Relaxed crystal structures

Rb3NaBe2F8 (P-3m1), relaxed in HSE06:
{"group": "P-3m1", "cell": {"a": 5.787, "c": 7.538}, "sites": [["Rb", "1a", 0, 0, 0], ["Rb", "2d", "1/3", "2/3", 0.3192], ["Na", "1b", 0, 0, 0.5], ["Be", "2d", "1/3", "2/3", 0.7569], ["F", "2d", "1/3", "2/3", 0.9578], ["F", "6i", 0.1872, 0.8128, 0.6816]]}

Cs3NaW2O8 (P-3m1), relaxed in HSE06:
{"group": "P-3m1", "cell": {"a": 6.436, "c": 8.307}, "sites": [["Cs", "1a", 0, 0, 0], ["Cs", "2d", "1/3", "2/3", 0.3257], ["Na", "1b", 0, 0, 0.5], ["W", "2d", "1/3", "2/3", 0.7641], ["O", "2d", "1/3", "2/3", 0.976], ["O", "6i", 0.1835, 0.8165, 0.6897]]}

NaTl3Be2F8 (P-3m1), relaxed in HSE06:
{"group": "P-3m1", "cell": {"a": 5.813, "c": 7.585}, "sites": [["Tl", "1a", 0, 0, 0], ["Tl", "2d", "1/3", "2/3", 0.3073], ["Na", "1b", 0, 0, 0.5], ["Be", "2d", "1/3", "2/3", 0.7574], ["F", "2d", "1/3", "2/3", 0.9586], ["F", "6i", 0.1872, 0.8128, 0.6853]]}

NaBaPO4 (P-3m1), relaxed in HSE06:
{"group": "P-3m1", "cell": {"a": 5.742, "c": 7.259}, "sites": [["Na", "1a", 0, 0, 0], ["Ba", "2d", "1/3", "2/3", 0.3237], ["Na", "1b", 0, 0, 0.5], ["P", "2d", "1/3", "2/3", 0.7749], ["O", "2d", "1/3", "2/3", 0.983], ["O", "6i", 0.1882, 0.8118, 0.6962]]}

NaBaPO4 (P3m1), relaxed in HSE06:
{"group": "P3m1", "cell": {"a": 5.62, "c": 7.281}, "sites": [["Ba", "1a", 0, 0, 0], ["Na", "1a", 0, 0, 0.5185], ["Ba", "1b", "1/3", "2/3", 0.3586], ["Na", "1c", "2/3", "1/3", 0.7114], ["P", "1b", "1/3", "2/3", 0.7923], ["P", "1c", "2/3", "1/3", 0.2265], ["O", "1b", "1/3", "2/3", 1.0022], ["O", "1c", "2/3", "1/3", 0.0178], ["O", "3d", 0.1856, 0.8144, 0.7148], ["O", "3d", 0.8154, 0.1846, 0.3023]]}

NaBa2LaSi2O8 (P-3m1), relaxed in HSE06:
{"group": "P-3m1", "cell": {"a": 5.59, "c": 7.269}, "sites": [["La", "1a", 0, 0, 0], ["Ba", "2d", "1/3", "2/3", 0.3512], ["Na", "1b", 0, 0, 0.5], ["Si", "2d", "1/3", "2/3", 0.8046], ["O", "2d", "1/3", "2/3", 0.0242], ["O", "6i", 0.1749, 0.8251, 0.7245]]}

CsNaTl2Be2F8 (P-3m1), relaxed in HSE06:
{"group": "P-3m1", "cell": {"a": 5.849, "c": 7.717}, "sites": [["Cs", "1a", 0, 0, 0], ["Tl", "2d", "1/3", "2/3", 0.3095], ["Na", "1b", 0, 0, 0.5], ["Be", "2d", "1/3", "2/3", 0.7474], ["F", "2d", "1/3", "2/3", 0.9451], ["F", "6i", 0.1886, 0.8114, 0.6745]]}

CsNaTl2W2O8 (P-3m1), relaxed in HSE06:
{"group": "P-3m1", "cell": {"a": 6.301, "c": 7.951}, "sites": [["Cs", "1a", 0, 0, 0], ["Tl", "2d", "1/3", "2/3", 0.317], ["Na", "1b", 0, 0, 0.5], ["W", "2d", "1/3", "2/3", 0.7708], ["O", "2d", "1/3", "2/3", 0.9938], ["O", "6i", 0.1803, 0.8197, 0.6951]]}

Cs2NaTlW2O8 (P-3m1), relaxed in HSE06:
{"group": "P-3m1", "cell": {"a": 6.368, "c": 8.203}, "sites": [["Tl", "1a", 0, 0, 0], ["Cs", "2d", "1/3", "2/3", 0.3351], ["Na", "1b", 0, 0, 0.5], ["W", "2d", "1/3", "2/3", 0.7752], ["O", "2d", "1/3", "2/3", 0.9893], ["O", "6i", 0.1819, 0.8181, 0.6992]]}

Cs2NaTlW2O8 (P3m1), relaxed in HSE06:
{"group": "P3m1", "cell": {"a": 6.365, "c": 8.15}, "sites": [["Cs", "1a", 0, 0, 0], ["Na", "1a", 0, 0, 0.4961], ["Tl", "1b", "1/3", "2/3", 0.3044], ["Cs", "1c", "2/3", "1/3", 0.6658], ["W", "1b", "1/3", "2/3", 0.7707], ["W", "1c", "2/3", "1/3", 0.232], ["O", "1b", "1/3", "2/3", 0.9889], ["O", "1c", "2/3", "1/3", 0.0166], ["O", "3d", 0.1822, 0.8178, 0.6957], ["O", "3d", 0.8186, 0.1814, 0.3067]]}

Rb2NaTlW2O8 (P-3m1), relaxed in HSE06:
{"group": "P-3m1", "cell": {"a": 6.227, "c": 7.945}, "sites": [["Tl", "1a", 0, 0, 0], ["Rb", "2d", "1/3", "2/3", 0.3364], ["Na", "1b", 0, 0, 0.5], ["W", "2d", "1/3", "2/3", 0.7769], ["O", "2d", "1/3", "2/3", 0.9984], ["O", "6i", 0.1794, 0.8206, 0.6964]]}

Na2PbHfSi2O8 (P-3m1), relaxed in HSE06:
{"group": "P-3m1", "cell": {"a": 5.438, "c": 6.971}, "sites": [["Pb", "1a", 0, 0, 0], ["Na", "2d", "1/3", "2/3", 0.3112], ["Hf", "1b", 0, 0, 0.5], ["Si", "2d", "1/3", "2/3", 0.7733], ["O", "2d", "1/3", "2/3", 0.9997], ["O", "6i", 0.1731, 0.8269, 0.6797]]}

CsNaTl2Be2F8 (P3m1), relaxed in HSE06:
{"group": "P3m1", "cell": {"a": 5.894, "c": 7.718}, "sites": [["Tl", "1a", 0, 0, 0], ["Na", "1a", 0, 0, 0.5018], ["Cs", "1b", "1/3", "2/3", 0.3149], ["Tl", "1c", "2/3", "1/3", 0.7027], ["Be", "1b", "1/3", "2/3", 0.754], ["Be", "1c", "2/3", "1/3", 0.2504], ["F", "1b", "1/3", "2/3", 0.9493], ["F", "1c", "2/3", "1/3", 0.0515], ["F", "3d", 0.1884, 0.8116, 0.683], ["F", "3d", 0.811, 0.189, 0.321]]}

CsNaTl2Be2F8 (P3m1), relaxed in HSE06:
{"group": "P3m1", "cell": {"a": 5.849, "c": 8.692}, "sites": [["Cs", "1a", 0, 0, 0], ["Tl", "1a", 0, 0, 0.4951], ["Na", "1b", "1/3", "2/3", 0.2212], ["Tl", "1c", "2/3", "1/3", 0.7334], ["Be", "1b", "1/3", "2/3", 0.795], ["Be", "1c", "2/3", "1/3", 0.2096], ["F", "1b", "1/3", "2/3", 0.9742], ["F", "1c", "2/3", "1/3", 0.0304], ["F", "3d", 0.1894, 0.8106, 0.734], ["F", "3d", 0.8112, 0.1888, 0.2693]]}
